Relaxed surfaces of Ni4V9O27 (P-1)

Miller indices refer to the conventional cell with roughly a = 6.9 Å, b = 20.9 Å, c = 6.6 Å, alpha = 103.5°, beta = 104.4°, gamma = 96.7°. A slab's termination, or an adsorbate's site, needn't be the most stable one. Unless it was free, the lattice is the bulk crystal's, which may come from another functional.

A (010) slab (8 Ni, 54 O and 18 V atoms, net moment 16 μB), relaxed in r2SCAN+U:
80
Lattice="6.6181 0 0 -1.7121 6.7011 0 0 0 35.0101" pbc="T T F"
O 0.27 5.613 7.012
O 4.183 3.393 7.589
O 2.921 5.714 7.962
V 1.132 5.757 8.324
V 3.44 4.165 8.741
O 1.448 4.118 9.028
O 0.254 6.697 9.481
O 0.133 1.946 9.902
O 3.074 2.693 9.95
O 4.662 4.837 9.913
Ni -1.638 6.67 9.962
O 4.757 0.443 10.127
V 1.165 3.024 10.557
V 3.752 1.38 11.065
O 0.308 4.068 11.54
O 1.913 1.946 11.858
O -1.378 6.397 11.941
Ni 5.014 4.283 11.963
O 4.764 2.212 12.101
O 3.167 0.005 12.168
O 3.098 4.587 12.235
V 1.322 0.621 12.953
V 2.121 5.417 13.276
O 0.326 1.488 13.963
O 5.227 3.831 14.089
O 0.252 6.05 14.086
Ni 5.008 1.696 14.209
O 1.465 4.045 14.307
O 3.118 6.27 14.317
O 3.07 1.895 14.439
V -0.4 4.697 15.121
V 2.099 2.777 15.467
O 0.249 3.415 16.248
O -1.378 5.555 16.159
O 5.216 1.211 16.311
Ni 3.308 5.775 16.404
O 1.47 1.43 16.546
O 3.105 3.643 16.482
O 1.372 5.973 16.657
V -0.395 2.075 17.328
V 2.106 0.147 17.679
O 5.244 2.948 18.35
O 0.241 0.792 18.464
O 3.516 5.28 18.523
Ni 3.31 3.149 18.603
O 3.115 1.01 18.696
O -0.247 5.51 18.76
O 1.38 3.372 18.851
V 4.519 6.145 19.543
V 0.409 4.237 19.892
O 5.255 0.321 20.569
O 3.499 2.643 20.691
O 5.156 4.871 20.698
Ni 3.318 0.522 20.788
O -0.235 2.881 20.935
O 1.401 5.099 20.917
O 1.383 0.727 21.052
V 4.503 3.494 21.727
V 0.405 1.616 22.064
O 5.179 2.202 22.833
O 3.536 4.325 22.774
O 1.853 6.692 22.928
O 1.41 2.512 23.077
Ni 1.632 4.597 23.118
O 6.414 0.274 23.157
O -0.29 4.874 23.49
V 4.585 0.818 23.939
V -1.154 5.922 24.449
O 3.599 1.832 24.861
O 1.608 0.331 25.092
Ni 1.75 2.174 25.074
O 3.549 6.227 25.058
O 1.995 4.027 25.166
O -0.076 2.311 25.511
O 5.22 4.849 25.965
V 3.248 4.674 26.299
V 5.668 3.25 26.695
O 3.904 3.18 27.099
O 2.564 5.478 27.457
O -0.054 3.475 27.968

A (010) slab (8 Ni, 54 O and 18 V atoms, net moment 14 μB), relaxed in r2SCAN+U:
80
Lattice="6.6181 0 0 -1.7121 6.7011 0 0 0 35.0101" pbc="T T F"
O 0.082 5.477 5.785
O 4.077 3.469 6.303
O 2.739 5.772 6.665
V 0.975 5.695 7.062
V 3.4 4.275 7.463
O 1.425 4.089 7.781
O 0.111 6.639 8.248
O 4.667 4.923 8.582
Ni -0.004 0.075 8.681
O 0.126 1.92 8.651
O 3.109 2.735 8.714
O 4.765 0.414 8.9
V 1.181 3.023 9.3
V 3.777 1.427 9.819
O 0.321 4.069 10.264
O 1.937 1.959 10.585
Ni 5.016 4.349 10.634
O -1.381 6.435 10.674
O 4.795 2.247 10.839
O 3.19 0.048 10.936
O 3.111 4.617 10.982
V 1.336 0.626 11.693
V 2.143 5.444 12.031
O 0.358 1.514 12.707
O 5.245 3.847 12.835
O 0.252 6.048 12.809
Ni 5.037 1.715 12.97
O 1.497 4.074 13.075
O 3.144 6.287 13.076
O 3.096 1.911 13.186
V -0.383 4.7 13.869
V 2.121 2.785 14.217
O -1.354 5.565 14.912
O 0.26 3.412 14.99
O 5.238 1.228 15.056
O 3.124 3.639 15.245
Ni 3.33 5.781 15.157
O 1.5 1.442 15.307
O 1.39 5.974 15.403
V -0.374 2.082 16.085
V 2.122 0.143 16.428
O 5.263 2.951 17.109
O 0.248 0.783 17.205
O 3.529 5.286 17.267
Ni 3.324 3.145 17.355
O 3.128 0.996 17.457
O -0.225 5.514 17.523
O 1.389 3.36 17.6
V 4.533 6.141 18.295
V 0.418 4.226 18.644
O 5.27 0.314 19.327
O 3.51 2.638 19.436
O 5.157 4.852 19.438
Ni 3.329 0.509 19.542
O -0.217 2.877 19.703
O 1.409 5.079 19.678
O 1.39 0.711 19.805
V 4.51 3.481 20.482
V 0.412 1.598 20.82
O 3.542 4.308 21.53
O 5.175 2.176 21.577
O 1.858 6.679 21.673
O 1.416 2.49 21.838
O 6.429 0.265 21.927
Ni 1.637 4.576 21.879
O -0.286 4.856 22.248
V 4.589 0.797 22.693
V -1.145 5.903 23.212
O 3.601 1.81 23.612
Ni 1.751 2.149 23.831
O 3.545 6.19 23.799
O 1.623 0.303 23.861
O 1.985 4.002 23.93
O -0.076 2.285 24.265
O 5.228 4.837 24.732
V 3.252 4.65 25.049
V 5.678 3.23 25.45
O 3.914 3.154 25.847
O 2.575 5.456 26.209
O -0.048 3.447 26.727

A (010) slab with H added as an adsorbate (1 H, 8 Ni, 54 O and 18 V atoms, net moment 15 μB), relaxed in r2SCAN+U with the first 23 atoms held:
81
Lattice="6.6181 0 0 -1.7121 6.7011 0 0 0 35.0101" pbc="T T F"
O 0.082 5.477 5.785
O 4.077 3.469 6.303
O 2.739 5.772 6.665
V 0.975 5.695 7.062
V 3.4 4.275 7.463
O 1.425 4.089 7.781
O 0.111 6.639 8.248
O 4.667 4.923 8.582
Ni -0.004 0.075 8.681
O 0.126 1.92 8.651
O 3.109 2.735 8.714
O 4.765 0.414 8.9
V 1.181 3.023 9.3
V 3.777 1.427 9.819
O 0.321 4.069 10.264
O 1.937 1.959 10.585
Ni 5.016 4.349 10.634
O -1.381 6.435 10.674
O 4.795 2.247 10.839
O 3.19 0.048 10.936
O 3.111 4.617 10.982
V 1.336 0.626 11.693
V 2.143 5.444 12.031
O 0.357 1.513 12.706
O 5.243 3.839 12.845
O 0.259 6.055 12.816
Ni 5.038 1.714 12.97
O 1.489 4.068 13.061
O 3.147 6.292 13.07
O 3.099 1.914 13.185
V -0.381 4.701 13.867
V 2.124 2.79 14.214
O -1.35 5.568 14.909
O 0.272 3.424 14.997
O 5.241 1.226 15.061
O 3.129 3.652 15.233
Ni 3.335 5.786 15.154
O 1.497 1.441 15.292
O 1.398 5.983 15.401
V -0.368 2.088 16.08
V 2.129 0.153 16.422
O 5.269 2.959 17.102
O 0.264 0.799 17.207
O 3.537 5.29 17.271
O 3.137 1.018 17.441
Ni 3.333 3.157 17.354
O -0.224 5.517 17.505
O 1.4 3.372 17.597
V 4.544 6.153 18.288
V 0.427 4.239 18.637
O 5.282 0.334 19.315
O 5.173 4.878 19.445
Ni 3.342 0.531 19.524
O 3.534 2.654 19.45
O -0.222 2.882 19.679
O 1.421 5.105 19.655
O 1.406 0.725 19.785
V 4.531 3.51 20.49
V 0.419 1.607 20.796
O 3.551 4.329 21.534
O 5.196 2.204 21.602
O 1.891 6.696 21.666
O 1.417 2.505 21.803
O 6.423 0.262 21.891
Ni 1.636 4.592 21.87
O -0.294 4.809 22.185
V 4.667 0.777 22.653
V -1.132 5.849 23.193
O 3.608 1.75 23.687
O 1.63 0.21 23.809
Ni 1.622 2.168 23.787
O 3.566 6.236 23.784
O 1.978 4.122 23.916
O -0.224 2.27 24.393
H 3.838 2.206 24.591
O 5.203 4.857 24.747
V 3.218 4.697 24.999
V 5.691 3.292 25.548
O 3.881 3.071 25.738
O 2.592 5.463 26.214
O -0.038 3.472 26.839

A (010) slab with H added as an adsorbate (1 H, 8 Ni, 54 O and 18 V atoms, net moment 15 μB), relaxed in r2SCAN+U with the first 23 atoms held:
81
Lattice="6.6181 0 0 -1.7121 6.7011 0 0 0 35.0101" pbc="T T F"
O 0.082 5.477 5.785
O 4.077 3.469 6.303
O 2.739 5.772 6.665
V 0.975 5.695 7.062
V 3.4 4.275 7.463
O 1.425 4.089 7.781
O 0.111 6.639 8.248
O 4.667 4.923 8.582
Ni -0.004 0.075 8.681
O 0.126 1.92 8.651
O 3.109 2.735 8.714
O 4.765 0.414 8.9
V 1.181 3.023 9.3
V 3.777 1.427 9.819
O 0.321 4.069 10.264
O 1.937 1.959 10.585
Ni 5.016 4.349 10.634
O -1.381 6.435 10.674
O 4.795 2.247 10.839
O 3.19 0.048 10.936
O 3.111 4.617 10.982
V 1.336 0.626 11.693
V 2.143 5.444 12.031
O 0.357 1.512 12.706
O 5.243 3.838 12.846
O 0.26 6.055 12.818
Ni 5.039 1.715 12.971
O 1.489 4.068 13.061
O 3.146 6.293 13.07
O 3.1 1.916 13.187
V -0.381 4.701 13.867
V 2.127 2.795 14.216
O -1.35 5.569 14.908
O 0.276 3.428 15
O 5.245 1.229 15.064
O 3.133 3.658 15.234
Ni 3.338 5.79 15.156
O 1.5 1.446 15.296
O 1.404 5.993 15.408
V -0.364 2.091 16.083
V 2.137 0.164 16.429
O 5.276 2.964 17.107
O 0.27 0.803 17.212
O 3.542 5.29 17.277
O 3.143 1.028 17.449
Ni 3.34 3.162 17.36
O -0.218 5.522 17.507
O 1.405 3.374 17.595
V 4.547 6.157 18.293
V 0.431 4.243 18.631
O 5.286 0.337 19.317
O 5.182 4.886 19.448
O 3.537 2.664 19.458
Ni 3.349 0.531 19.551
O -0.216 2.892 19.68
O 1.431 5.1 19.655
O 1.415 0.749 19.792
V 4.54 3.513 20.495
V 0.426 1.626 20.804
O 3.57 4.342 21.547
O 5.206 2.211 21.598
O 1.861 6.69 21.655
O 1.411 2.525 21.834
Ni 1.65 4.62 21.813
O 6.441 0.274 21.884
O -0.272 4.83 22.172
V 4.597 0.819 22.681
V -1.136 5.892 23.129
O 3.648 1.773 23.617
O 1.61 0.222 23.84
Ni 1.717 2.164 23.807
O 3.591 6.237 23.841
O 2.004 4.103 23.942
O -0.187 2.312 24.581
O 5.233 4.794 24.674
V 3.197 4.743 24.986
V 5.611 3.357 25.573
O 3.924 3.165 25.881
O 2.449 5.398 26.224
H 0.808 4.195 26.928
O -0.088 3.815 26.987

A (010) slab with H added as an adsorbate (1 H, 8 Ni, 54 O and 18 V atoms, net moment 13 μB), relaxed in r2SCAN+U with the first 23 atoms held:
81
Lattice="6.6181 0 0 -1.7121 6.7011 0 0 0 35.0101" pbc="T T F"
O 0.082 5.477 5.785
O 4.077 3.469 6.303
O 2.739 5.772 6.665
V 0.975 5.695 7.062
V 3.4 4.275 7.463
O 1.425 4.089 7.781
O 0.111 6.639 8.248
O 4.667 4.923 8.582
Ni -0.004 0.075 8.681
O 0.126 1.92 8.651
O 3.109 2.735 8.714
O 4.765 0.414 8.9
V 1.181 3.023 9.3
V 3.777 1.427 9.819
O 0.321 4.069 10.264
O 1.937 1.959 10.585
Ni 5.016 4.349 10.634
O -1.381 6.435 10.674
O 4.795 2.247 10.839
O 3.19 0.048 10.936
O 3.111 4.617 10.982
V 1.336 0.626 11.693
V 2.143 5.444 12.031
O 0.355 1.513 12.704
O 5.24 3.842 12.844
O 0.259 6.057 12.819
Ni 5.035 1.717 12.966
O 1.486 4.067 13.058
O 3.146 6.292 13.07
O 3.096 1.914 13.185
V -0.385 4.705 13.866
V 2.118 2.789 14.212
O -1.355 5.57 14.91
O 0.269 3.427 14.995
O 5.232 1.227 15.057
O 3.12 3.655 15.233
Ni 3.329 5.789 15.156
O 1.487 1.44 15.291
O 1.392 5.984 15.404
V -0.379 2.092 16.073
V 2.118 0.151 16.423
O 5.257 2.972 17.087
O 0.249 0.814 17.214
Ni 3.324 3.167 17.343
O 3.537 5.309 17.274
O 3.126 1.021 17.437
O -0.235 5.523 17.511
O 1.398 3.394 17.603
V 4.533 6.175 18.302
V 0.409 4.236 18.643
O 5.252 0.325 19.342
O 3.496 2.654 19.435
O 5.15 4.877 19.44
Ni 3.307 0.531 19.521
O -0.266 2.87 19.637
O 1.383 5.103 19.698
O 1.363 0.67 19.758
V 4.503 3.512 20.458
V 0.416 1.606 20.774
O 3.55 4.352 21.507
O 5.174 2.212 21.591
O 1.464 2.553 21.6
O 3.598 0.035 21.777
Ni 1.629 4.581 21.823
O 6.469 0.304 22.007
O -0.27 4.884 22.265
V 4.705 0.838 22.688
V -1.112 5.855 23.316
O 1.995 3.996 23.828
O 3.869 1.818 23.926
O 3.623 6.248 23.859
O 1.634 0.255 23.999
Ni 1.85 2.101 23.991
O -0.013 2.327 24.07
O 5.05 4.571 24.675
V 5.282 2.764 25.039
V 3.014 4.82 24.972
O 3.379 3.289 25.986
O 2.199 5.681 26.013
O 5.756 2.439 26.51
H 3.406 3.367 26.946

A (010) slab with H added as an adsorbate (1 H, 8 Ni, 54 O and 18 V atoms, net moment 15 μB), relaxed in r2SCAN+U with the first 23 atoms held:
81
Lattice="6.6181 0 0 -1.7121 6.7011 0 0 0 35.0101" pbc="T T F"
O 0.082 5.477 5.785
O 4.077 3.469 6.303
O 2.739 5.772 6.665
V 0.975 5.695 7.062
V 3.4 4.275 7.463
O 1.425 4.089 7.781
O 0.111 6.639 8.248
O 4.667 4.923 8.582
Ni -0.004 0.075 8.681
O 0.126 1.92 8.651
O 3.109 2.735 8.714
O 4.765 0.414 8.9
V 1.181 3.023 9.3
V 3.777 1.427 9.819
O 0.321 4.069 10.264
O 1.937 1.959 10.585
Ni 5.016 4.349 10.634
O -1.381 6.435 10.674
O 4.795 2.247 10.839
O 3.19 0.048 10.936
O 3.111 4.617 10.982
V 1.336 0.626 11.693
V 2.143 5.444 12.031
O 0.357 1.512 12.705
O 5.243 3.839 12.846
O 0.26 6.056 12.818
Ni 5.038 1.716 12.969
O 1.489 4.068 13.06
O 3.146 6.293 13.069
O 3.099 1.916 13.187
V -0.381 4.704 13.867
V 2.126 2.794 14.216
O -1.351 5.572 14.908
O 0.276 3.431 14.999
O 5.241 1.232 15.061
O 3.132 3.658 15.234
Ni 3.336 5.792 15.154
O 1.497 1.446 15.294
O 1.4 5.991 15.404
V -0.366 2.094 16.078
V 2.131 0.158 16.428
O 5.277 2.97 17.103
O 0.268 0.813 17.214
O 3.541 5.305 17.267
O 3.139 1.026 17.443
Ni 3.341 3.168 17.351
O -0.223 5.524 17.508
O 1.412 3.392 17.604
V 4.541 6.171 18.289
V 0.427 4.241 18.643
O 5.274 0.337 19.322
O 3.536 2.67 19.434
O 5.171 4.888 19.437
Ni 3.336 0.551 19.531
O -0.201 2.892 19.692
O 1.407 5.126 19.673
O 1.398 0.717 19.794
V 4.518 3.541 20.481
V 0.433 1.602 20.822
O 3.512 4.358 21.5
O 5.179 2.222 21.576
O 3.568 0.058 21.709
O 1.469 2.48 21.801
Ni 1.573 4.642 21.783
O 6.434 0.281 21.945
O -0.367 4.829 22.167
V 4.677 0.842 22.654
V -1.186 5.781 23.272
O 3.798 1.796 23.839
Ni 1.738 2.171 23.824
O 1.816 4.225 23.755
O 3.578 6.282 23.821
O 1.569 0.137 23.943
O -0.207 2.297 24.111
O 4.903 4.545 24.653
V 2.891 4.877 24.919
V 5.078 2.736 25.031
O 3.067 3.195 25.795
O 2.154 5.735 26.019
O 5.454 2.397 26.531
H 3.024 3.191 26.757

A (010) slab with H added as an adsorbate (1 H, 8 Ni, 54 O and 18 V atoms, net moment 13 μB), relaxed in r2SCAN+U with the first 23 atoms held:
81
Lattice="6.6181 0 0 -1.7121 6.7011 0 0 0 35.0101" pbc="T T F"
O 0.082 5.477 5.785
O 4.077 3.469 6.303
O 2.739 5.772 6.665
V 0.975 5.695 7.062
V 3.4 4.275 7.463
O 1.425 4.089 7.781
O 0.111 6.639 8.248
O 4.667 4.923 8.582
Ni -0.004 0.075 8.681
O 0.126 1.92 8.651
O 3.109 2.735 8.714
O 4.765 0.414 8.9
V 1.181 3.023 9.3
V 3.777 1.427 9.819
O 0.321 4.069 10.264
O 1.937 1.959 10.585
Ni 5.016 4.349 10.634
O -1.381 6.435 10.674
O 4.795 2.247 10.839
O 3.19 0.048 10.936
O 3.111 4.617 10.982
V 1.336 0.626 11.693
V 2.143 5.444 12.031
O 0.357 1.514 12.706
O 5.241 3.842 12.846
O 0.26 6.058 12.82
Ni 5.038 1.717 12.966
O 1.487 4.067 13.059
O 3.146 6.292 13.07
O 3.099 1.917 13.188
V -0.383 4.705 13.867
V 2.121 2.792 14.214
O -1.352 5.571 14.912
O 0.272 3.429 14.997
O 5.238 1.226 15.057
O 3.122 3.661 15.234
Ni 3.334 5.792 15.156
O 1.492 1.443 15.293
O 1.398 5.987 15.406
V -0.376 2.095 16.074
V 2.126 0.155 16.425
O 5.258 2.974 17.083
O 0.257 0.822 17.221
Ni 3.327 3.172 17.341
O 3.543 5.317 17.278
O 3.136 1.025 17.437
O -0.227 5.531 17.516
O 1.405 3.406 17.609
V 4.544 6.18 18.302
V 0.419 4.247 18.656
O 5.272 0.33 19.353
O 3.5 2.654 19.431
O 5.171 4.884 19.441
Ni 3.325 0.541 19.52
O -0.26 2.871 19.634
O 1.39 5.118 19.71
O 1.388 0.686 19.776
V 4.512 3.515 20.448
V 0.427 1.613 20.783
O 3.572 4.378 21.485
O 5.19 2.245 21.611
O 1.448 2.594 21.611
O 3.618 0.053 21.792
Ni 1.667 4.633 21.844
O 6.482 0.328 22.026
O -0.23 4.906 22.379
V 4.718 0.857 22.71
H -0.126 3.232 23.329
V -1.101 5.914 23.405
O 2.077 4.058 23.817
O 3.841 1.847 23.938
O 3.635 6.32 23.89
Ni 1.855 2.204 24.005
O -0.057 2.537 24.012
O 1.595 0.369 24.05
O 5.097 4.677 24.757
V 3.06 4.86 25.047
V 4.998 2.797 25.224
O 3.507 3.379 25.998
O 2.196 5.72 26.045
O 5.688 2.031 26.398

A (010) slab with H added as an adsorbate (1 H, 8 Ni, 54 O and 18 V atoms, net moment 15 μB), relaxed in r2SCAN+U with the first 23 atoms held:
81
Lattice="6.6181 0 0 -1.7121 6.7011 0 0 0 35.0101" pbc="T T F"
O 0.082 5.477 5.785
O 4.077 3.469 6.303
O 2.739 5.772 6.665
V 0.975 5.695 7.062
V 3.4 4.275 7.463
O 1.425 4.089 7.781
O 0.111 6.639 8.248
O 4.667 4.923 8.582
Ni -0.004 0.075 8.681
O 0.126 1.92 8.651
O 3.109 2.735 8.714
O 4.765 0.414 8.9
V 1.181 3.023 9.3
V 3.777 1.427 9.819
O 0.321 4.069 10.264
O 1.937 1.959 10.585
Ni 5.016 4.349 10.634
O -1.381 6.435 10.674
O 4.795 2.247 10.839
O 3.19 0.048 10.936
O 3.111 4.617 10.982
V 1.336 0.626 11.693
V 2.143 5.444 12.031
O 0.357 1.513 12.705
O 5.243 3.841 12.845
O 0.261 6.058 12.819
Ni 5.038 1.717 12.968
O 1.487 4.068 13.059
O 3.146 6.293 13.069
O 3.1 1.918 13.188
V -0.382 4.705 13.867
V 2.125 2.794 14.216
O -1.351 5.573 14.909
O 0.276 3.433 15
O 5.241 1.231 15.059
O 3.128 3.662 15.234
Ni 3.335 5.795 15.153
O 1.495 1.447 15.294
O 1.399 5.99 15.403
V -0.37 2.097 16.077
V 2.131 0.158 16.426
O 5.269 2.972 17.096
O 0.266 0.821 17.216
Ni 3.334 3.172 17.344
O 3.541 5.312 17.269
O 3.14 1.025 17.439
O -0.223 5.53 17.512
O 1.41 3.404 17.61
V 4.545 6.175 18.289
V 0.429 4.249 18.657
O 5.281 0.34 19.331
O 3.519 2.664 19.418
O 5.178 4.891 19.437
Ni 3.34 0.553 19.53
O -0.21 2.894 19.689
O 1.402 5.134 19.692
O 1.403 0.719 19.798
V 4.506 3.534 20.457
V 0.428 1.598 20.821
O 3.52 4.368 21.473
O 5.17 2.243 21.58
O 3.579 0.069 21.741
O 1.449 2.5 21.796
Ni 1.604 4.673 21.83
O 6.434 0.297 21.961
O -0.324 4.855 22.302
V 4.683 0.86 22.681
H -0.359 3.25 23.31
V -1.178 5.845 23.375
Ni 1.734 2.234 23.824
O 1.931 4.212 23.781
O 3.772 1.823 23.875
O 3.582 6.349 23.853
O 1.527 0.271 24.013
O -0.281 2.542 23.978
O 4.981 4.661 24.724
V 2.946 4.909 25.016
V 4.834 2.756 25.182
O 3.319 3.373 25.912
O 2.122 5.79 26.03
O 5.466 1.925 26.346

A (010) slab with H added as an adsorbate (1 H, 8 Ni, 54 O and 18 V atoms, net moment 15 μB), relaxed in r2SCAN+U with the first 23 atoms held:
81
Lattice="6.6181 0 0 -1.7121 6.7011 0 0 0 35.0101" pbc="T T F"
O 0.082 5.477 5.785
O 4.077 3.469 6.303
O 2.739 5.772 6.665
V 0.975 5.695 7.062
V 3.4 4.275 7.463
O 1.425 4.089 7.781
O 0.111 6.639 8.248
O 4.667 4.923 8.582
Ni -0.004 0.075 8.681
O 0.126 1.92 8.651
O 3.109 2.735 8.714
O 4.765 0.414 8.9
V 1.181 3.023 9.3
V 3.777 1.427 9.819
O 0.321 4.069 10.264
O 1.937 1.959 10.585
Ni 5.016 4.349 10.634
O -1.381 6.435 10.674
O 4.795 2.247 10.839
O 3.19 0.048 10.936
O 3.111 4.617 10.982
V 1.336 0.626 11.693
V 2.143 5.444 12.031
O 0.357 1.513 12.708
O 5.245 3.846 12.834
O 0.251 6.046 12.807
Ni 5.036 1.715 12.968
O 1.498 4.073 13.075
O 3.144 6.287 13.076
O 3.093 1.905 13.183
V -0.382 4.699 13.868
V 2.118 2.779 14.215
O -1.355 5.564 14.911
O 0.258 3.407 14.986
O 5.231 1.229 15.057
O 3.124 3.63 15.244
Ni 3.326 5.776 15.156
O 1.494 1.436 15.306
O 1.384 5.966 15.395
V -0.374 2.078 16.081
V 2.112 0.126 16.424
O 5.272 2.952 17.115
O 0.242 0.777 17.201
O 3.524 5.284 17.255
O 3.118 0.985 17.45
Ni 3.328 3.138 17.35
O -0.234 5.5 17.516
O 1.392 3.349 17.594
V 4.52 6.142 18.29
V 0.4 4.192 18.632
O 5.247 0.303 19.319
O 3.521 2.637 19.422
O 5.134 4.842 19.425
Ni 3.306 0.51 19.524
O -0.208 2.863 19.713
O 1.375 5.072 19.671
O 1.369 0.676 19.799
V 4.49 3.505 20.483
V 0.411 1.561 20.838
O 3.465 4.305 21.492
O 5.152 2.17 21.569
O 3.521 0.013 21.673
O 1.432 2.42 21.838
Ni 1.518 4.602 21.766
O 6.405 0.233 21.961
O -0.427 4.785 22.185
V 4.642 0.776 22.619
V -1.233 5.738 23.304
O 1.749 4.249 23.723
O 3.788 1.749 23.8
O 3.524 6.238 23.817
Ni 1.745 2.168 23.902
O 1.518 0.094 23.972
O -0.195 2.296 24.199
O 4.813 4.487 24.69
V 2.829 4.832 24.911
V 5.02 2.671 25.02
O 2.872 3.064 25.684
O 2.118 5.673 26.041
O 5.265 2.292 26.538
H 2.777 2.976 26.638
